Relaxed crystal structures

LiMg2MnN4 (Pmn21), relaxed in r2SCANh:
{"group": "Pmn2_1", "cell": {"a": 6.646, "b": 5.479, "c": 5.099}, "sites": [["Mg", "4b", 0.2471, 0.1851, 0], ["Li", "2a", 0, 0.3435, 0.5034], ["Mn", "2a", 0, 0.6782, 0.991], ["N", "2a", 0, 0.3887, 0.0964], ["N", "2a", 0, 0.68, 0.665], ["N", "4b", 0.21, 0.8196, 0.0947]]}

Li4MgMnN4 (Pmmn), relaxed in r2SCANh:
{"group": "Pmmn", "origin": 1, "cell": {"a": 6.511, "b": 6.378, "c": 4.847}, "sites": [["Mn", "2a", 0, 0, 0.2863], ["Mg", "2b", 0, 0.5, 0.3177], ["Li", "8g", 0.306, 0.2527, 0.2384], ["N", "4e", 0, 0.2267, 0.0911], ["N", "4f", 0.2241, 0, 0.4762]]}

Li5MgMnN4 (Pmmn), relaxed in r2SCANh:
{"group": "Pmmn", "origin": 1, "cell": {"a": 6.543, "b": 6.43, "c": 4.913}, "sites": [["Mn", "2a", 0, 0, 0.2581], ["Mg", "2b", 0, 0.5, 0.344], ["Li", "2b", 0, 0.5, 0.8535], ["Li", "8g", 0.2941, 0.2782, 0.2439], ["N", "4e", 0, 0.2426, 0.0731], ["N", "4f", 0.2368, 0, 0.442]]}

Li4MgMnN4 (I-42m), relaxed in r2SCANh:
{"group": "I-42m", "cell": {"a": 4.497, "c": 9.461}, "sites": [["Mn", "2a", 0, 0, 0], ["Mg", "2b", 0, 0, 0.5], ["Li", "4d", 0, 0.5, 0.25], ["Li", "4e", 0, 0, 0.2526], ["N", "8i", 0.217, 0.217, 0.1146]]}

Li17Mg5Mn4N16 (P1), relaxed in r2SCANh:
{"group": "P1", "cell": {"a": 13.3, "b": 6.593, "c": 4.807, "alpha": 89.49, "beta": 90.26, "gamma": 90.49}, "sites": [["Mn", "1a", 0.995, 0.99, 0.3], ["Mn", "1a", 0.4905, -0.0083, 0.308], ["Mn", "1a", 0.2432, 0.4895, 0.7072], ["Mn", "1a", 0.7442, 0.4974, 0.7122], ["Mg", "1a", 0.9891, 0.5033, 0.3057], ["Mg", "1a", 0.4949, 0.4943, 0.3014], ["Mg", "1a", 0.2421, -0.0034, 0.7037], ["Mg", "1a", 0.7446, -0.0022, 0.7184], ["Mg", "1a", 0.1445, 0.252, 0.2248], ["Li", "1a", 0.0147, 0.0302, 0.7993], ["Li", "1a", 0.493, -0.0061, 0.813], ["Li", "1a", 0.7431, 0.4951, 0.2072], ["Li", "1a", 0.1462, 0.7459, 0.2343], ["Li", "1a", 0.3476, 0.2413, 0.2501], ["Li", "1a", 0.3394, 0.7374, 0.2499], ["Li", "1a", 0.6382, 0.2223, 0.2538], ["Li", "1a", 0.6386, 0.7681, 0.2531], ["Li", "1a", 0.8495, 0.2245, 0.2566], ["Li", "1a", 0.8456, 0.7702, 0.2507], ["Li", "1a", 0.0969, 0.7186, 0.7496], ["Li", "1a", 0.3896, 0.2631, 0.7702], ["Li", "1a", 0.3878, 0.7226, 0.7679], ["Li", "1a", 0.5978, 0.2652, 0.7662], ["Li", "1a", 0.5972, 0.7236, 0.7653], ["Li", "1a", 0.8942, 0.2713, 0.7708], ["Li", "1a", 0.892, 0.7375, 0.7654], ["N", "1a", -0.0067, 0.2226, 0.1028], ["N", "1a", 0.9948, 0.777, 0.0764], ["N", "1a", 0.4928, 0.2151, 0.0902], ["N", "1a", 0.4915, 0.7724, 0.0893], ["N", "1a", 0.2493, 0.2689, 0.9174], ["N", "1a", 0.2424, 0.7087, 0.9035], ["N", "1a", 0.7445, 0.2755, 0.9311], ["N", "1a", 0.7434, 0.7172, 0.9296], ["N", "1a", 0.1114, 0.9877, 0.4797], ["N", "1a", 0.3821, -0.0081, 0.5137], ["N", "1a", 0.6012, -0.0062, 0.5188], ["N", "1a", 0.8886, 0.9955, 0.5191], ["N", "1a", 0.1364, 0.4934, 0.5004], ["N", "1a", 0.3547, 0.4918, 0.5201], ["N", "1a", 0.6347, 0.4952, 0.5012], ["N", "1a", 0.8525, 0.5004, 0.5022]]}

Li21Mg6Mn5N20 (P1), relaxed in r2SCANh:
{"group": "P1", "cell": {"a": 16.842, "b": 4.78, "c": 6.584, "alpha": 89.91, "beta": 101.62, "gamma": 90.03}, "sites": [["Mn", "1a", 0, 0.3, 0], ["Mn", "1a", 0.2059, 0.6995, 0.6068], ["Mn", "1a", 0.7973, 0.7003, 0.3955], ["Mn", "1a", 0.4003, 0.3023, 0.2033], ["Mn", "1a", 0.5923, 0.3112, 0.7898], ["Mg", "1a", 0.0003, 0.2921, 0.5001], ["Mg", "1a", 0.1998, 0.7125, 0.1022], ["Mg", "1a", 0.7968, 0.7096, 0.8954], ["Mg", "1a", 0.4109, 0.3124, 0.7105], ["Mg", "1a", 0.5912, 0.2932, 0.2865], ["Mg", "1a", 0.4959, 0.8158, 0.4844], ["Li", "1a", 0.4977, 0.8134, -0.0001], ["Li", "1a", 0.0007, 0.8042, 0.0006], ["Li", "1a", 0.2026, 0.1947, 0.6037], ["Li", "1a", 0.7964, 0.1964, 0.3949], ["Li", "1a", 0.6025, 0.8146, 0.8018], ["Li", "1a", 0.1184, 0.2445, 0.2895], ["Li", "1a", 0.1183, 0.2448, 0.8322], ["Li", "1a", 0.0853, 0.7564, 0.3179], ["Li", "1a", 0.085, 0.7565, 0.7698], ["Li", "1a", 0.2867, 0.2378, 0.3821], ["Li", "1a", 0.2852, 0.2408, 0.9133], ["Li", "1a", 0.3237, 0.7526, 0.4171], ["Li", "1a", 0.3277, 0.7521, 0.9184], ["Li", "1a", 0.8815, 0.2444, 0.7088], ["Li", "1a", 0.8817, 0.2442, 0.1696], ["Li", "1a", 0.9153, 0.7568, 0.6854], ["Li", "1a", 0.9153, 0.7569, 0.2272], ["Li", "1a", 0.7111, 0.2436, 0.6219], ["Li", "1a", 0.712, 0.248, 0.078], ["Li", "1a", 0.6796, 0.7551, 0.5636], ["Li", "1a", 0.6788, 0.7585, 0.1094], ["N", "1a", 0.0009, 0.0801, 0.2214], ["N", "1a", 0.0009, 0.0804, 0.7799], ["N", "1a", 0.0887, 0.5106, 0.0456], ["N", "1a", 0.9121, 0.5097, 0.9548], ["N", "1a", 0.2043, 0.9188, 0.384], ["N", "1a", 0.2045, 0.9198, 0.8263], ["N", "1a", 0.1168, 0.4899, 0.5605], ["N", "1a", 0.2941, 0.4916, 0.6516], ["N", "1a", 0.7979, 0.92, 0.616], ["N", "1a", 0.7978, 0.9208, 0.1753], ["N", "1a", 0.8862, 0.4899, 0.4413], ["N", "1a", 0.7086, 0.4924, 0.3497], ["N", "1a", 0.3994, 0.0975, 0.4189], ["N", "1a", 0.3999, 0.106, 0.9946], ["N", "1a", 0.3114, 0.4842, 0.1607], ["N", "1a", 0.4795, 0.5189, 0.243], ["N", "1a", 0.5966, 0.0813, 0.5702], ["N", "1a", 0.5971, 0.0922, 0.0097], ["N", "1a", 0.6838, 0.5104, 0.8352], ["N", "1a", 0.5111, 0.5545, 0.7461]]}

Li31Mg8Mn7N28 (P1), relaxed in r2SCANh:
{"group": "P1", "cell": {"a": 23.415, "b": 4.789, "c": 6.6, "alpha": 89.92, "beta": 98.37, "gamma": 90.06}, "sites": [["Mn", "1a", 0, 0.7, 0.5], ["Mn", "1a", 0.1442, 0.301, 0.0744], ["Mn", "1a", 0.2907, 0.7006, 0.6508], ["Mn", "1a", 0.4289, 0.3028, 0.2187], ["Mn", "1a", 0.5653, 0.3098, 0.7751], ["Mn", "1a", 0.711, 0.699, 0.3508], ["Mn", "1a", 0.8555, 0.3009, 0.9254], ["Mg", "1a", -0.0001, 0.7101, 0], ["Mg", "1a", 0.1449, 0.2927, 0.5748], ["Mg", "1a", 0.2869, 0.7129, 0.1472], ["Mg", "1a", 0.436, 0.3093, 0.7249], ["Mg", "1a", 0.4961, 0.8148, 0.4832], ["Mg", "1a", 0.5634, 0.2923, 0.2716], ["Mg", "1a", 0.7106, 0.7086, 0.8507], ["Mg", "1a", 0.8553, 0.2908, 0.4253], ["Li", "1a", 0.4971, 0.8123, 0.0029], ["Li", "1a", -0.0001, 0.1958, 0.4999], ["Li", "1a", 0.1446, 0.8053, 0.0748], ["Li", "1a", 0.2883, 0.1957, 0.6481], ["Li", "1a", 0.5722, 0.8135, 0.7861], ["Li", "1a", 0.7105, 0.195, 0.3503], ["Li", "1a", 0.8555, 0.8052, 0.9255], ["Li", "1a", 0.2287, 0.2454, 0.3466], ["Li", "1a", 0.2286, 0.2457, 0.8892], ["Li", "1a", 0.2051, 0.7574, 0.38], ["Li", "1a", 0.2049, 0.7577, 0.8314], ["Li", "1a", 0.3481, 0.2385, 0.4131], ["Li", "1a", 0.3471, 0.2405, 0.9469], ["Li", "1a", 0.3746, 0.7535, 0.4421], ["Li", "1a", 0.3777, 0.7521, 0.9469], ["Li", "1a", 0.7709, 0.2435, 0.6528], ["Li", "1a", 0.771, 0.2433, 0.1109], ["Li", "1a", 0.7951, 0.7566, 0.6227], ["Li", "1a", 0.795, 0.7566, 0.1655], ["Li", "1a", 0.6496, 0.2419, 0.5901], ["Li", "1a", 0.6503, 0.2467, 0.0452], ["Li", "1a", 0.6269, 0.7544, 0.5359], ["Li", "1a", 0.6263, 0.7582, 0.0825], ["Li", "1a", 0.0841, 0.7572, 0.314], ["Li", "1a", 0.0841, 0.7571, 0.7728], ["Li", "1a", 0.9158, 0.7566, 0.6855], ["Li", "1a", 0.9158, 0.7567, 0.2275], ["Li", "1a", 0.0603, 0.2446, 0.261], ["Li", "1a", 0.0603, 0.2447, 0.8014], ["Li", "1a", 0.9396, 0.2443, 0.7398], ["Li", "1a", 0.9396, 0.2442, 0.198], ["N", "1a", -0.0001, 0.9201, 0.2798], ["N", "1a", -0.0001, 0.9197, 0.7199], ["N", "1a", 0.063, 0.4911, 0.5326], ["N", "1a", 0.937, 0.4905, 0.4675], ["N", "1a", 0.1444, 0.0815, 0.2951], ["N", "1a", 0.1443, 0.0818, 0.8542], ["N", "1a", 0.2068, 0.5113, 0.1067], ["N", "1a", 0.0812, 0.5103, 0.0419], ["N", "1a", 0.289, 0.9192, 0.4282], ["N", "1a", 0.289, 0.9205, 0.8698], ["N", "1a", 0.2268, 0.4907, 0.6174], ["N", "1a", 0.353, 0.4931, 0.6824], ["N", "1a", 0.4282, 0.098, 0.4353], ["N", "1a", 0.4285, 0.1045, 0.0093], ["N", "1a", 0.3652, 0.4852, 0.1888], ["N", "1a", 0.4857, 0.5221, 0.2456], ["N", "1a", 0.5686, 0.0804, 0.556], ["N", "1a", 0.569, 0.0921, 0.9943], ["N", "1a", 0.6306, 0.5091, 0.8072], ["N", "1a", 0.508, 0.551, 0.7439], ["N", "1a", 0.7116, 0.9181, 0.5705], ["N", "1a", 0.7114, 0.9188, 0.1312], ["N", "1a", 0.7741, 0.4897, 0.3833], ["N", "1a", 0.6482, 0.492, 0.3183], ["N", "1a", 0.8556, 0.081, 0.1456], ["N", "1a", 0.8556, 0.0813, 0.7055], ["N", "1a", 0.7927, 0.5099, 0.893], ["N", "1a", 0.9185, 0.5103, 0.9579]]}

Li31Mg8Mn7N28 (P1), relaxed in r2SCAN:
{"group": "P1", "cell": {"a": 23.471, "b": 4.8, "c": 6.616, "alpha": 89.92, "beta": 98.37, "gamma": 90.09}, "sites": [["Mn", "1a", 0, 0.7, 0.5], ["Mn", "1a", 0.1442, 0.3016, 0.0745], ["Mn", "1a", 0.2907, 0.7015, 0.651], ["Mn", "1a", 0.4293, 0.3031, 0.2188], ["Mn", "1a", 0.5656, 0.3085, 0.7751], ["Mn", "1a", 0.7109, 0.698, 0.3506], ["Mn", "1a", 0.8554, 0.3006, 0.9253], ["Mg", "1a", 0, 0.7105, 0], ["Mg", "1a", 0.1452, 0.2928, 0.5749], ["Mg", "1a", 0.2874, 0.7128, 0.1475], ["Mg", "1a", 0.4359, 0.3061, 0.7255], ["Mg", "1a", 0.4955, 0.8142, 0.4814], ["Mg", "1a", 0.5627, 0.2927, 0.2712], ["Mg", "1a", 0.7106, 0.7089, 0.8507], ["Mg", "1a", 0.8553, 0.29, 0.4253], ["Li", "1a", 0.4959, 0.8112, 0.0058], ["Li", "1a", -0.0001, 0.1958, 0.4999], ["Li", "1a", 0.1447, 0.806, 0.0749], ["Li", "1a", 0.2884, 0.1966, 0.6483], ["Li", "1a", 0.5721, 0.8122, 0.7859], ["Li", "1a", 0.7104, 0.194, 0.3502], ["Li", "1a", 0.8554, 0.8048, 0.9254], ["Li", "1a", 0.2289, 0.2461, 0.3458], ["Li", "1a", 0.2288, 0.2464, 0.8901], ["Li", "1a", 0.2054, 0.7581, 0.3809], ["Li", "1a", 0.2051, 0.7584, 0.8307], ["Li", "1a", 0.3484, 0.2391, 0.4119], ["Li", "1a", 0.3474, 0.2403, 0.9485], ["Li", "1a", 0.3748, 0.754, 0.4414], ["Li", "1a", 0.3781, 0.7523, 0.9489], ["Li", "1a", 0.7709, 0.2433, 0.6533], ["Li", "1a", 0.7711, 0.243, 0.1104], ["Li", "1a", 0.795, 0.7558, 0.6219], ["Li", "1a", 0.7949, 0.7558, 0.1661], ["Li", "1a", 0.6495, 0.2414, 0.59], ["Li", "1a", 0.6503, 0.2464, 0.0449], ["Li", "1a", 0.6267, 0.753, 0.5346], ["Li", "1a", 0.6261, 0.7571, 0.0835], ["Li", "1a", 0.0842, 0.7574, 0.3148], ["Li", "1a", 0.0842, 0.7573, 0.7722], ["Li", "1a", 0.9158, 0.7563, 0.6848], ["Li", "1a", 0.9158, 0.7563, 0.2282], ["Li", "1a", 0.0604, 0.2449, 0.2603], ["Li", "1a", 0.0604, 0.2449, 0.8022], ["Li", "1a", 0.9396, 0.2443, 0.7405], ["Li", "1a", 0.9395, 0.2442, 0.1972], ["N", "1a", -0.0001, 0.9205, 0.2795], ["N", "1a", -0.0001, 0.9202, 0.7202], ["N", "1a", 0.0631, 0.4907, 0.5326], ["N", "1a", 0.9368, 0.4897, 0.4674], ["N", "1a", 0.1443, 0.0816, 0.2953], ["N", "1a", 0.1442, 0.0819, 0.854], ["N", "1a", 0.2068, 0.5126, 0.1066], ["N", "1a", 0.081, 0.5112, 0.0419], ["N", "1a", 0.2887, 0.9201, 0.4281], ["N", "1a", 0.2886, 0.9215, 0.8698], ["N", "1a", 0.2266, 0.4907, 0.6173], ["N", "1a", 0.3528, 0.4942, 0.6825], ["N", "1a", 0.4283, 0.0974, 0.4377], ["N", "1a", 0.4284, 0.1027, 0.0069], ["N", "1a", 0.3649, 0.4867, 0.1887], ["N", "1a", 0.4867, 0.525, 0.2453], ["N", "1a", 0.5687, 0.0795, 0.5569], ["N", "1a", 0.5693, 0.0916, 0.9937], ["N", "1a", 0.6308, 0.5087, 0.8072], ["N", "1a", 0.5085, 0.5477, 0.7436], ["N", "1a", 0.7115, 0.9178, 0.5707], ["N", "1a", 0.7114, 0.9186, 0.1308], ["N", "1a", 0.7742, 0.4884, 0.3833], ["N", "1a", 0.648, 0.4901, 0.318], ["N", "1a", 0.8555, 0.0802, 0.1459], ["N", "1a", 0.8555, 0.0805, 0.7052], ["N", "1a", 0.7926, 0.51, 0.8929], ["N", "1a", 0.9186, 0.5108, 0.9579]]}

Li22Mg5Mn4N18 (P1), relaxed in r2SCANh:
{"group": "P1", "cell": {"a": 15.244, "b": 6.682, "c": 4.819, "alpha": 90.03, "beta": 98.47, "gamma": 96.57}, "sites": [["Mn", "1a", 0, 0.5, 0.71], ["Mn", "1a", 0.2268, 0.0595, 0.4198], ["Mn", "1a", 0.4468, 0.6166, 0.9179], ["Mn", "1a", 0.6706, 0.1682, 0.6343], ["Mg", "1a", 1.0057, 0.0027, 0.7049], ["Mg", "1a", 0.2236, 0.5586, 0.4033], ["Mg", "1a", 0.4485, 0.1192, 0.9362], ["Mg", "1a", 0.674, 0.6863, 0.6428], ["Mg", "1a", 0.7765, 0.9255, 0.175], ["Li", "1a", 0.0015, 0.5025, 0.2075], ["Li", "1a", 0.2258, 0.0591, 0.925], ["Li", "1a", 0.4473, 0.6168, 0.413], ["Li", "1a", 0.6656, 0.1811, 0.1347], ["Li", "1a", 0.1323, 0.3097, 0.8324], ["Li", "1a", 0.1324, 0.7593, 0.8304], ["Li", "1a", 0.0918, 0.2454, 0.3004], ["Li", "1a", 0.0915, 0.8041, 0.2984], ["Li", "1a", 0.3551, 0.3236, 0.4227], ["Li", "1a", 0.3546, 0.8619, 0.4221], ["Li", "1a", 0.3181, 0.3536, 0.9166], ["Li", "1a", 0.3183, 0.8135, 0.916], ["Li", "1a", 0.5846, 0.4411, 0.0423], ["Li", "1a", 0.5774, 0.8757, 0.0371], ["Li", "1a", 0.5427, 0.3717, 0.5124], ["Li", "1a", 0.5391, 0.9121, 0.5051], ["Li", "1a", 0.7936, 0.4503, 0.7202], ["Li", "1a", 0.7799, 0.4702, 0.2033], ["Li", "1a", 0.8686, 0.1837, 0.6565], ["Li", "1a", 0.87, 0.7561, 0.675], ["Li", "1a", 0.9089, 0.2054, 0.184], ["Li", "1a", 0.9041, 0.7453, 0.1745], ["N", "1a", 0.0037, 0.2877, 0.9248], ["N", "1a", 0.005, 0.715, 0.9215], ["N", "1a", 0.0967, 0.5247, 0.5487], ["N", "1a", 0.9055, 0.4714, 0.4705], ["N", "1a", 0.2247, 0.2783, 0.2002], ["N", "1a", 0.2247, 0.8396, 0.2003], ["N", "1a", 0.1319, 0.0348, 0.5881], ["N", "1a", 0.3244, 0.0852, 0.6718], ["N", "1a", 0.4493, 0.3993, 0.1393], ["N", "1a", 0.4475, 0.8362, 0.137], ["N", "1a", 0.3489, 0.5907, 0.6661], ["N", "1a", 0.5426, 0.6437, 0.7517], ["N", "1a", 0.6719, 0.3852, 0.433], ["N", "1a", 0.6653, 0.9588, 0.4059], ["N", "1a", 0.5733, 0.1477, 0.788], ["N", "1a", 0.7615, 0.1856, 0.8908], ["N", "1a", 0.7805, 0.6827, 0.9351], ["N", "1a", 0.8973, 0.9773, 0.4178]]}

Li27Mg6Mn5N22 (P1), relaxed in r2SCANh:
{"group": "P1", "cell": {"a": 18.814, "b": 6.679, "c": 4.813, "alpha": 90.1, "beta": 97.67, "gamma": 95.23}, "sites": [["Mn", "1a", 0, 0, 0.29], ["Mn", "1a", 0.1822, 0.5469, 0.7763], ["Mn", "1a", 0.3608, 0.0924, 0.4722], ["Mn", "1a", 0.5404, 0.6386, 0.9628], ["Mn", "1a", 0.7179, 0.1762, 0.6529], ["Mg", "1a", 0.0015, 0.5015, 0.2907], ["Mg", "1a", 0.1808, 0.0454, 0.7911], ["Mg", "1a", 0.361, 0.5923, 0.4589], ["Mg", "1a", 0.5405, 0.1393, 0.9795], ["Mg", "1a", 0.7193, 0.6945, 0.6519], ["Mg", "1a", 0.8249, 0.4601, 0.6662], ["Li", "1a", 0.0036, -0.0028, 0.7969], ["Li", "1a", 0.1816, 0.5464, 0.2707], ["Li", "1a", 0.3611, 0.0924, 0.9772], ["Li", "1a", 0.5397, 0.6378, 0.4571], ["Li", "1a", 0.7306, 0.2079, 0.1629], ["Li", "1a", 0.1058, 0.2542, 0.2826], ["Li", "1a", 0.1062, 0.8018, 0.2842], ["Li", "1a", 0.0762, 0.2957, 0.779], ["Li", "1a", 0.0737, 0.7379, 0.7797], ["Li", "1a", 0.2859, 0.3429, 0.888], ["Li", "1a", 0.2861, 0.8033, 0.8883], ["Li", "1a", 0.2562, 0.2946, 0.3613], ["Li", "1a", 0.2564, 0.836, 0.3614], ["Li", "1a", 0.4653, 0.348, 0.4699], ["Li", "1a", 0.4651, 0.89, 0.47], ["Li", "1a", 0.4359, 0.3828, 0.9657], ["Li", "1a", 0.436, 0.8409, 0.9655], ["Li", "1a", 0.6492, 0.4431, 0.0792], ["Li", "1a", 0.6464, 0.8995, 0.0711], ["Li", "1a", 0.615, 0.3854, 0.5518], ["Li", "1a", 0.613, 0.9281, 0.5404], ["Li", "1a", 0.83, 0.9684, 0.6471], ["Li", "1a", 0.7966, 0.9202, 0.1145], ["Li", "1a", 0.8899, 0.236, 0.2097], ["Li", "1a", 0.8868, 0.6918, 0.2089], ["Li", "1a", 0.9363, 0.2553, 0.7134], ["Li", "1a", 0.9208, 0.7199, 0.7305], ["N", "1a", 0.0027, 0.2141, 0.0758], ["N", "1a", 0.0036, 0.788, 0.0809], ["N", "1a", 0.0787, 0.0209, 0.5343], ["N", "1a", 0.9256, 0.9884, 0.4554], ["N", "1a", 0.181, 0.3269, -0.0056], ["N", "1a", 0.181, 0.7656, -0.0046], ["N", "1a", 0.1051, 0.5266, 0.5252], ["N", "1a", 0.2609, 0.5668, 0.6104], ["N", "1a", 0.3609, 0.3108, 0.2536], ["N", "1a", 0.3609, 0.8737, 0.2534], ["N", "1a", 0.2822, 0.0721, 0.6401], ["N", "1a", 0.4395, 0.1128, 0.722], ["N", "1a", 0.541, 0.42, 0.1822], ["N", "1a", 0.5403, 0.8581, 0.1816], ["N", "1a", 0.4617, 0.618, 0.714], ["N", "1a", 0.6178, 0.6598, 0.7922], ["N", "1a", 0.7158, 0.3951, 0.4593], ["N", "1a", 0.7175, 0.9713, 0.4258], ["N", "1a", 0.642, 0.1602, 0.8257], ["N", "1a", 0.7966, 0.1876, 0.8815], ["N", "1a", 0.8188, 0.7221, 0.8647], ["N", "1a", 0.9139, 0.472, 0.4799]]}

Li31Mg7Mn6N26 (P1), relaxed in r2SCANh:
{"group": "P1", "cell": {"a": 21.898, "b": 6.622, "c": 4.812, "alpha": 89.91, "beta": 96.01, "gamma": 94.26}, "sites": [["Mn", "1a", 0.001, 0.5, 0.715], ["Mn", "1a", 0.151, 0.0356, 0.3791], ["Mn", "1a", 0.306, 0.574, 0.8513], ["Mn", "1a", 0.4596, 0.1116, 0.5253], ["Mn", "1a", 0.6144, 0.6488, 0.9984], ["Mn", "1a", 0.7662, 0.1891, 0.6646], ["Mg", "1a", -0.0004, 0.0007, 0.6877], ["Mg", "1a", 0.1535, 0.5371, 0.3683], ["Mg", "1a", 0.306, 0.074, 0.861], ["Mg", "1a", 0.4604, 0.6118, 0.516], ["Mg", "1a", 0.6131, 0.1496, 0.0051], ["Mg", "1a", 0.7649, 0.6894, 0.685], ["Mg", "1a", 0.8378, 0.9581, 0.1891], ["Li", "1a", 0.1531, 0.0369, 0.8857], ["Li", "1a", 0.3056, 0.5738, 0.3465], ["Li", "1a", 0.4599, 0.1117, 0.0301], ["Li", "1a", 0.6126, 0.6493, 0.492], ["Li", "1a", 0.0892, 0.2897, 0.8135], ["Li", "1a", 0.0896, 0.7519, 0.8117], ["Li", "1a", 0.0586, 0.2599, 0.2833], ["Li", "1a", 0.0565, 0.7662, 0.2828], ["Li", "1a", 0.2415, 0.286, 0.3651], ["Li", "1a", 0.2417, 0.8307, 0.3651], ["Li", "1a", 0.2165, 0.3237, 0.8648], ["Li", "1a", 0.2165, 0.7806, 0.8647], ["Li", "1a", 0.3957, 0.3662, 0.9505], ["Li", "1a", 0.3957, 0.8255, 0.9505], ["Li", "1a", 0.3703, 0.319, 0.4261], ["Li", "1a", 0.3703, 0.8605, 0.4262], ["Li", "1a", 0.5495, 0.3623, 0.5119], ["Li", "1a", 0.5496, 0.9053, 0.5119], ["Li", "1a", 0.5243, 0.3995, 0.0123], ["Li", "1a", 0.5245, 0.8554, 0.0118], ["Li", "1a", 0.7078, 0.421, 0.0959], ["Li", "1a", 0.7069, 0.9208, 0.094], ["Li", "1a", 0.6771, 0.3953, 0.5634], ["Li", "1a", 0.6772, 0.9355, 0.5617], ["Li", "1a", 0.8503, 0.9568, 0.6939], ["Li", "1a", 0.8486, 0.4663, 0.7096], ["Li", "1a", 0.8271, 0.4614, 0.1686], ["Li", "1a", 0.9149, 0.2274, 0.6872], ["Li", "1a", 0.9157, 0.7335, 0.6918], ["Li", "1a", 0.9364, 0.2341, 0.211], ["Li", "1a", 0.9268, 0.7348, 0.1918], ["N", "1a", 0.0006, 0.286, 0.911], ["N", "1a", 0.0015, 0.7133, 0.9058], ["N", "1a", 0.0676, 0.5147, 0.555], ["N", "1a", 0.9375, 0.4837, 0.4939], ["N", "1a", 0.151, 0.2572, 0.1611], ["N", "1a", 0.1511, 0.8153, 0.1608], ["N", "1a", 0.0855, 0.0203, 0.5605], ["N", "1a", 0.2186, 0.0525, 0.619], ["N", "1a", 0.3054, 0.3539, 0.0702], ["N", "1a", 0.3055, 0.7935, 0.0699], ["N", "1a", 0.2386, 0.5576, 0.6097], ["N", "1a", 0.3727, 0.5903, 0.674], ["N", "1a", 0.4594, 0.3315, 0.306], ["N", "1a", 0.4595, 0.8919, 0.3064], ["N", "1a", 0.3922, 0.095, 0.7024], ["N", "1a", 0.5263, 0.128, 0.7663], ["N", "1a", 0.6138, 0.4277, 0.2164], ["N", "1a", 0.614, 0.8706, 0.2149], ["N", "1a", 0.5463, 0.6328, 0.7577], ["N", "1a", 0.6792, 0.6651, 0.8176], ["N", "1a", 0.7662, 0.408, 0.4702], ["N", "1a", 0.7668, 0.9689, 0.4631], ["N", "1a", 0.698, 0.1704, 0.8204], ["N", "1a", 0.8333, 0.2048, 0.8948], ["N", "1a", 0.8451, 0.7102, 0.937], ["N", "1a", 0.9196, 0.9876, 0.4479]]}
